Relaxed structures from a DFT study of the aqueous equilibrium [Cu(NH2OH)(H2O)5]²⁺ + NH2OH ⇌ [Cu(NH2OH)2(H2O)4]²⁺ + H2O; ligand, in any protonation state: hydroxylamine

They can include metastable forms and fragments. Learned potentials proposed many of the starting structures.

A dissolved species (1 Cu, 14 H, 2 N and 6 O atoms, charge +2, doublet), relaxed in B3LYP-D4 in a continuum of water:
23
pbc="F F F"
Cu 0.006 0.038 -0.045
N 1.515 0.336 -1.348
O 2.726 -0.324 -1.036
H 1.229 0.019 -2.281
H 1.731 1.337 -1.418
N -1.491 -0.28 1.268
O -2.668 0.468 1.038
H -1.755 -1.272 1.263
H -1.179 -0.057 2.22
O -0.62 -1.59 -1.257
O 0.692 1.732 1.028
O -1.452 1.4 -1.195
O 1.432 -1.378 1.097
H 2.518 -0.841 -0.223
H -2.491 0.946 0.194
H -0.233 -2.437 -0.976
H -1.579 -1.744 -1.278
H 1.57 1.61 1.427
H 0.125 2.044 1.752
H -1.738 1.113 -2.078
H -1.211 2.336 -1.286
H 1.672 -1.134 2.006
H 1.2 -2.32 1.129

A dissolved species (1 Cu, 12 H, 2 N and 5 O atoms, charge +2, doublet), relaxed in B3LYP-D4 in a continuum of water:
20
pbc="F F F"
Cu -0.719 -0.303 0.078
N -0.704 2.405 -0.726
O -1.372 1.53 0.122
H -0.17 3.105 -0.19
H -0.043 1.855 -1.324
N 1.678 -0.307 -1.418
O 0.35 0.09 -1.521
H 1.997 -0.235 -0.429
H 2.271 0.298 -2.006
O 1.247 -0.087 1.343
O -2.091 -0.709 1.509
O -0.284 -2.287 -0.097
H -1.372 2.904 -1.333
H 1.802 -1.281 -1.734
H 1.348 0.744 1.834
H 1.466 -0.789 1.976
H -2.302 0.049 2.08
H -1.872 -1.441 2.112
H -0.592 -2.849 0.633
H -0.638 -2.693 -0.907

A dissolved species (1 Cu, 14 H, 2 N and 6 O atoms, charge +2, doublet), relaxed in B3LYP-D4 in a continuum of water:
23
pbc="F F F"
Cu 0.09 -0.096 0.416
N 0.041 -0.628 -2.376
O -0.578 -1.039 -1.2
H -0.58 -0.802 -3.18
H 0.92 -1.146 -2.531
N -1.83 0.484 0.76
O -2.733 0.078 -0.245
H -1.886 1.507 0.83
H -2.164 0.099 1.65
O 2.023 -0.554 -0.087
O 0.651 0.915 2.107
O 0.459 1.81 -1.093
O 0.007 -2.042 1.68
H 0.259 0.39 -2.323
H -2.141 -0.408 -0.879
H 2.359 -1.324 0.402
H 2.657 0.161 0.09
H 0.763 1.871 1.963
H 1.5 0.609 2.469
H 1.318 2.26 -1.113
H -0.202 2.52 -1.118
H -0.507 -2.737 1.239
H -0.425 -1.929 2.542

A dissolved species (1 Cu, 12 H, 2 N and 5 O atoms, charge +2, doublet), relaxed in B3LYP-D4 in a continuum of water:
20
pbc="F F F"
Cu -0.182 -0.383 0.261
N 1.63 0.527 0.172
O 2.542 -0.23 -0.591
H 1.525 1.456 -0.253
H 2.008 0.655 1.12
N -1.046 1.249 1.08
O -0.321 2.433 0.842
H -1.991 1.349 0.688
H -1.14 1.109 2.095
O -1.912 -1.369 0.718
O -0.853 0.029 -1.849
O 0.706 -2.159 -0.109
H -0.441 -0.558 -2.504
H -1.79 -2.315 0.912
H 1.595 -1.994 -0.48
H 0.241 -2.725 -0.747
H -2.564 -1.335 -0.004
H -0.645 0.926 -2.156
H 3.423 0.176 -0.495
H -0.785 3.159 1.299

A dissolved species (1 Cu, 14 H, 2 N and 6 O atoms, charge +2, doublet), relaxed in B3LYP-D4 in a continuum of water:
23
pbc="F F F"
Cu 0.03 0.191 0.022
N -0.338 -0.543 1.861
O -1.02 0.392 2.671
H -0.907 -1.396 1.79
H 0.545 -0.792 2.322
N 0.576 -0.02 -2.704
O 0.381 0.948 -1.728
H -0.135 -0.772 -2.614
H 1.509 -0.457 -2.624
O 1.451 1.696 0.967
O 1.651 -1.19 -0.256
O -1.221 -1.456 -1.07
O -1.711 1.403 0.173
H 1.758 2.347 0.316
H -2.179 -1.315 -1.02
H 1.45 -2.115 -0.038
H -1.9 1.55 1.117
H 1.036 2.223 1.668
H -1.588 2.285 -0.214
H 2.428 -0.963 0.281
H -1.084 -2.377 -0.798
H 0.497 0.405 -3.639
H -1.227 -0.045 3.517

A dissolved species (1 Cu, 10 H, 2 N and 4 O atoms, charge +2, doublet), relaxed in B3LYP-D4 in a continuum of water:
17
pbc="F F F"
Cu 0.188 0.078 0.162
N -0.66 1.769 -0.538
O -0.312 2.896 0.23
H -0.355 1.912 -1.51
H -1.683 1.663 -0.539
N -0.94 -2.221 -1.106
O -1.062 -0.845 -0.968
H -0.648 -2.468 -2.065
H -1.844 -2.681 -0.917
O 0.965 -1.652 0.853
O 1.521 1.131 1.193
H -0.612 3.691 -0.25
H -0.237 -2.603 -0.445
H 0.786 -1.829 1.793
H 1.931 -1.725 0.749
H 1.247 2.065 1.264
H 1.715 0.819 2.094

A dissolved species with 12 outer waters (1 Cu, 38 H, 2 N and 18 O atoms, charge +2, doublet), relaxed in B3LYP-D4 in a continuum of water:
59
pbc="F F F"
Cu -0.778 0.067 0.231
N -0.801 -0.32 -2.644
O -1.4 -0.781 -1.474
H -1.357 -0.651 -3.464
H 0.153 -0.731 -2.738
N -2.74 0.584 0.518
O -3.603 0.189 -0.53
H -2.812 1.609 0.597
H -3.095 0.165 1.383
O 1.159 -0.504 -0.072
O -0.386 0.889 2.051
O -0.477 2.053 -1.181
O -1.138 -2.086 1.394
H -0.725 0.713 -2.602
H -2.97 -0.237 -1.169
H 1.366 -1.226 0.577
H 1.829 0.205 0.143
H -0.385 1.885 2.048
H 0.484 0.615 2.447
H 0.324 2.544 -0.888
H -1.222 2.623 -0.892
H -1.614 -2.665 0.764
H -1.743 -1.834 2.124
O -1.924 -3.355 -0.983
H -2.853 -3.546 -1.186
H -1.78 -2.414 -1.267
O -0.278 -3.722 -3.284
H -0.833 -3.787 -2.477
H 0.447 -3.117 -3.021
O 1.971 0.064 3.086
H 2.104 0.097 4.045
H 1.91 -0.89 2.841
O 1.641 -1.787 -2.468
H 2.455 -1.509 -2.912
H 1.657 -1.37 -1.576
O 1.461 -2.338 1.899
H 1.868 -3.213 1.816
H 0.48 -2.46 1.825
O 2.966 1.253 0.808
H 3.913 1.068 0.591
H 2.818 0.952 1.731
O -2.454 3.494 0.181
H -1.788 3.721 0.87
H -2.924 4.315 -0.026
O 5.588 0.757 0.197
H 5.975 1.435 -0.38
H 5.718 -0.076 -0.282
O 1.617 3.429 0.021
H 2.175 4.138 -0.331
H 2.227 2.703 0.316
O -1.895 -1.939 -4.673
H -1.361 -2.657 -4.251
H -2.817 -2.223 -4.58
O -0.325 3.573 1.894
H -0.128 4.102 2.681
H 0.446 3.678 1.279
O -2.332 -0.637 3.435
H -1.626 -0.002 3.191
H -2.187 -0.844 4.37

A dissolved species with 12 outer waters (1 Cu, 38 H, 2 N and 18 O atoms, charge +2, doublet), relaxed in B3LYP-D4 in a continuum of water:
59
pbc="F F F"
Cu -0.236 0.446 -0.398
N 0.933 0.95 -1.978
O 2.134 0.203 -2.063
H 0.428 0.787 -2.86
H 1.192 1.941 -1.936
N -1.419 -0.043 1.174
O -2.572 0.774 1.29
H -1.737 -1.016 1.104
H -0.895 0.072 2.055
O -1.142 -1.422 -1.653
O 0.768 2.223 0.922
O -1.703 1.768 -0.985
O 1.262 -0.851 0.188
H 2.096 -0.373 -1.257
H -2.546 1.321 0.464
H -0.602 -2.175 -1.334
H -2.061 -1.653 -1.377
H 1.755 2.227 0.91
H 0.538 1.98 1.844
H -2.087 1.654 -1.905
H -1.375 2.707 -0.905
H 1.75 -0.653 1.039
H 0.982 -1.804 0.189
O 3.516 2.09 1.04
H 3.915 2.001 0.135
H 3.974 2.83 1.466
O 0.272 -3.291 -0.123
H 0.765 -4.113 -0.266
H -0.532 -3.52 0.415
O -0.612 4.13 -0.399
H -0.06 4.537 -1.084
H 0.006 3.579 0.145
O -2.068 -3.695 1.145
H -2.662 -3.216 0.516
H -2.163 -3.23 1.99
O 0.302 0.894 3.329
H 1.183 0.473 3.181
H 0.282 1.177 4.254
O 2.612 -0.142 2.357
H 3.283 -0.749 2.751
H 3.097 0.625 1.973
O 4.47 -1.839 3.463
H 4.406 -1.89 4.43
H 4.375 -2.758 3.166
O -2.641 1.5 -3.441
H -3.53 1.115 -3.473
H -2.039 0.806 -3.811
O -3.566 -2.289 -0.702
H -4.159 -1.692 -0.173
H -4.147 -2.796 -1.289
O 4.358 1.793 -1.518
H 5.169 1.277 -1.647
H 3.628 1.202 -1.81
O -0.781 -0.356 -4.088
H -0.797 -0.949 -4.853
H -0.926 -0.922 -3.286
O -4.953 -0.576 0.864
H -5.29 -0.99 1.674
H -4.15 -0.078 1.141
